Relaxed structures from a DFT study of gaseous ZnH(OiPr); name: hydrido(isopropoxo)zinc

They can include metastable forms and fragments. An ion may have rearranged or come apart. Learned potentials proposed many of the starting structures.

The neutral form of ZnH(OiPr) (3 C, 8 H, 1 O and 1 Zn atoms, singlet), relaxed in ωB97X-D3(BJ):
13
pbc="F F F"
Zn 0.903 1.316 1.818
H 1.936 1.435 2.922
C 0.655 0.091 -1.275
C -0.565 0.27 -0.373
C -0.948 -1.035 0.324
O -0.357 1.305 0.565
H 0.472 -0.656 -2.065
H 0.921 1.046 -1.752
H 1.523 -0.253 -0.682
H -1.417 0.583 -1.007
H -1.818 -0.877 0.98
H -1.196 -1.827 -0.401
H -0.108 -1.398 0.945

The cation of ZnH(OiPr) (3 C, 8 H, 1 O and 1 Zn atoms, charge +1, doublet), relaxed in ωB97X-D3(BJ):
13
pbc="F F F"
Zn 1.062 1.549 1.742
H 2.276 1.987 2.515
C 0.741 0.095 -1.087
C -0.561 0.228 -0.326
C -1.116 -1.176 0.222
O -0.508 1 0.792
H 0.61 -0.547 -1.97
H 1.08 1.082 -1.442
H 1.525 -0.362 -0.459
H -1.42 0.586 -0.934
H -2.061 -1.029 0.76
H -1.272 -1.782 -0.682
H -0.356 -1.633 0.87

The anion of ZnH(OiPr) (3 C, 8 H, 1 O and 1 Zn atoms, charge -1, doublet), relaxed in ωB97X-D3(BJ):
13
pbc="F F F"
Zn -0.065 -1.759 -2.27
H 0.612 -3.157 -2.756
C 0.842 1.2 -0.088
C -0.266 0.138 -0.04
C -0.802 -0.02 1.391
O 0.199 -1.083 -0.509
H 0.497 2.181 0.288
H 1.19 1.326 -1.126
H 1.702 0.869 0.521
H -1.108 0.52 -0.665
H -1.195 0.932 1.794
H 0.004 -0.379 2.054
H -1.61 -0.769 1.405
